Relaxed surfaces of CdCl3I2 (P-1)

Miller indices refer to the conventional cell with roughly a = 4.0 Å, b = 10.1 Å, c = 10.9 Å, alpha = 64.8°, beta = 105.2°, gamma = 108.8°. A slab's termination, or an adsorbate's site, needn't be the most stable one. Unless it was free, the lattice is the bulk crystal's, which may come from another functional.

A (001) slab (4 Cd, 12 Cl and 8 I atoms), relaxed in r2SCAN+rVV10 with the first 12 atoms held:
24
Lattice="4.0275 0 0 0.5953 9.7479 0 0 0 33.0289" pbc="T T F"
Cl 2.605 7.464 12.13
Cl 0.546 4.342 13.018
I 3.535 0.334 13.985
I 4.282 5.946 15.008
I 0.405 1.81 16.031
Cl 3.989 7.55 16.998
Cl 1.931 4.427 17.886
Cd 1.999 6.816 18.703
Cl 2.024 9.328 19.405
I 2.726 3.054 19.912
Cl 4.023 6.528 20.42
Cd 4.049 9.04 21.121
Cl 2.701 3.521 7.066
Cl 0.683 0.48 8.053
Cd 0.679 3.092 8.532
Cl 0.585 5.544 9.599
I 1.913 8.928 10.046
Cl 2.608 2.65 10.473
Cd 2.596 5.078 11.198
Cl 3.589 1.785 21.877
Cl 2.038 8.586 22.728
I 1.745 5.097 23.514
I 1.729 2.691 24.979
I 1.727 0.149 26.331

A (-111) slab (12 Cd, 36 Cl and 24 I atoms), relaxed in r2SCAN+rVV10 with the first 26 atoms held:
72
Lattice="4.0487 9.8895 0 -15.4835 9.8895 0 0 0 26.3407" pbc="T T F"
I -10.109 10.92 11.177
I -0.343 10.92 11.177
Cl -11.432 13.042 11.788
Cl -1.666 13.042 11.788
Cd -13.82 12.242 11.969
Cd -4.054 12.242 11.969
Cl -0.846 1.672 12.186
Cl -6.563 11.562 12.186
Cl -5.545 8.156 12.529
Cl -11.262 18.046 12.529
I -3.009 5.167 12.902
I -8.726 15.056 12.902
I -7.128 6.233 13.17
I -12.845 16.122 13.17
I -11.247 7.299 13.439
I -1.481 7.299 13.439
Cl 1.055 4.309 13.812
Cl -4.662 14.199 13.812
Cl -13.41 10.793 14.155
Cl -3.644 10.793 14.155
Cd -6.153 10.113 14.372
Cd 3.613 10.113 14.372
Cl -8.541 9.313 14.553
Cl 1.225 9.313 14.553
I -9.864 11.435 15.164
I -0.098 11.435 15.164
Cl -13.134 11.437 6.078
Cl -2.467 11.345 6.857
I -10.819 12.801 7.484
I -1.743 8.79 7.652
Cd -14.239 11.676 8.144
Cl -6.736 11.033 8.229
Cd -4.379 11.619 8.303
Cl -1.192 1.341 8.406
I -0.995 6.273 8.622
Cl -5.582 7.74 8.632
Cl -11.461 17.7 8.557
I -3.326 4.864 8.669
I -9.023 14.257 8.918
I -6.975 5.789 9.102
I -12.87 15.788 9.112
Cl 1 3.822 9.796
Cl -4.676 13.7 9.774
Cl -13.618 10.266 10.222
Cd -6.487 9.619 10.378
Cd 3.316 9.65 10.364
Cl -3.855 10.182 10.383
Cl -8.827 8.759 10.598
Cl 0.949 8.771 10.647
Cl -5.429 3.706 15.742
Cl -11.157 13.584 15.694
Cl -6.352 12.173 15.958
Cd -13.523 12.705 15.976
Cd -3.721 12.736 15.963
Cl -0.638 2.2 16.119
Cl -11.207 18.533 16.545
Cl -5.531 8.655 16.567
I 2.663 6.567 17.228
I -7.281 6.677 17.239
I -1.184 8.098 17.423
I -10.93 7.602 17.672
Cl -4.625 14.615 17.709
I -9.212 16.082 17.718
Cl 1.254 4.655 17.783
Cl -13.063 11.125 17.935
Cd -5.828 10.736 18.037
Cl -3.471 11.322 18.112
Cd -0.017 0.79 18.196
I -8.464 13.565 18.689
I 0.612 9.554 18.857
Cl -7.74 11.01 19.484
Cl -1.122 1.028 20.263

A (10-1) slab (6 Cd, 18 Cl and 12 I atoms), relaxed in r2SCAN+rVV10 with the first 14 atoms held:
36
Lattice="10.3345 0 0 3.2368 10.1841 0 0 0 25.4007" pbc="T T F"
Cl 6.007 2.663 10.849
I 4.657 8.303 10.893
Cd 8.368 3.57 11.486
Cl 10.598 4.588 12.092
Cl 10.219 9.635 12.066
I 1.823 2.558 12.355
I 8.609 7.65 12.355
Cl 3.383 0.527 12.617
Cl 6.999 5.664 12.643
Cd 5.613 1.545 13.223
I 2.226 6.996 13.816
Cl 7.974 2.452 13.86
Cl 4.669 3.686 14.507
I 3.32 9.326 14.552
Cl 7.413 1.736 7.268
Cl 1.396 3.32 7.525
Cd 9.459 2.749 8.117
I 3.068 1.387 8.351
Cl 11.686 8.735 8.59
I 10.161 6.824 8.789
Cl 7.873 9.735 9.022
Cl 8.328 4.84 9.12
Cd 6.947 0.533 9.523
I 3.879 5.924 9.934
Cl 9.355 1.438 10.323
Cd 7.089 4.586 15.201
Cl 5.682 0.281 15.583
Cl 9.418 5.553 15.652
I 7.126 8.469 15.982
Cl 5.614 6.549 16.208
I 11.016 3.794 16.459
Cd 4.656 2.355 16.701
Cl 2.376 1.935 17.406
Cl 6.732 3.378 17.49
I 11.774 7.726 17.973
I 8.499 0.204 18.257

A (100) slab (6 Cd, 18 Cl and 12 I atoms), relaxed in r2SCAN+rVV10 with the first 14 atoms held:
36
Lattice="10.3345 0 0 4.5744 9.8646 0 0 0 25.6505" pbc="T T F"
Cl 13.886 8.598 10.906
Cl 8.337 2.168 10.967
I 9.947 4.119 11.436
Cl 11.557 6.069 11.904
Cl 10.581 9.504 11.965
I 3.564 2.97 12.55
Cl 7.957 6.865 12.815
Cd 8.368 0.246 12.893
I 6.398 8.848 13.324
Cl 10.598 0.966 13.834
Cd 10.187 7.585 13.755
I 4.657 4.861 14.098
Cl 6.999 1.761 14.744
Cl 12.549 8.191 14.683
Cl 10.016 2.075 7.011
I 11.448 4.135 7.665
Cl 11.971 9.772 8.176
Cl 12.905 6.109 8.377
I 5.178 3.032 8.774
Cl 9.279 7.133 9.026
Cd 9.579 0.728 9.086
I 7.697 9.071 9.503
Cd 11.609 7.848 9.749
I 6.014 5.283 9.951
Cl 1.545 1.175 10.132
I 8.466 3.736 15.293
Cl 9.219 9.369 15.569
Cl 10.098 5.762 15.776
I 2.057 2.69 16.367
Cd 11.654 9.63 16.568
Cd 8.838 7.495 17.218
Cl 6.621 6.582 17.561
I 4.967 8.645 17.597
Cl 9.121 0.739 17.688
I 2.884 4.572 18.092
Cl 10.734 8.334 18.561

A (01-1) slab (4 Cd, 12 Cl and 8 I atoms), relaxed in r2SCAN+rVV10 with the first 6 atoms held:
24
Lattice="4.0275 0 0 1.9203 16.8585 0 0 0 25.7223" pbc="T T F"
Cl 2.112 0.158 11.253
Cl 4.076 3.004 12.176
I 4.369 5.467 12.861
I 5.329 13.896 12.861
Cl 4.661 7.929 13.546
Cl 2.598 10.775 14.469
Cl 4.069 15.546 8.001
I 4.454 11.906 8.186
Cl 4.071 1.891 8.736
I 3.137 9.532 8.664
I 0.835 7.188 9.148
Cl 2.228 4.926 9.53
Cd 2.029 16.181 9.485
Cd 2.038 2.496 10.301
Cl 2.289 13.847 10.561
Cd 2.645 8.431 15.35
Cl 4.413 13.92 15.309
I 3.302 16.741 15.579
Cl 3.023 5.668 15.841
I 0.763 2.473 15.927
Cd 4.644 11.556 16.296
Cl 4.659 8.787 16.922
Cl 2.623 11.788 17.82
I 2.237 5.577 18.091
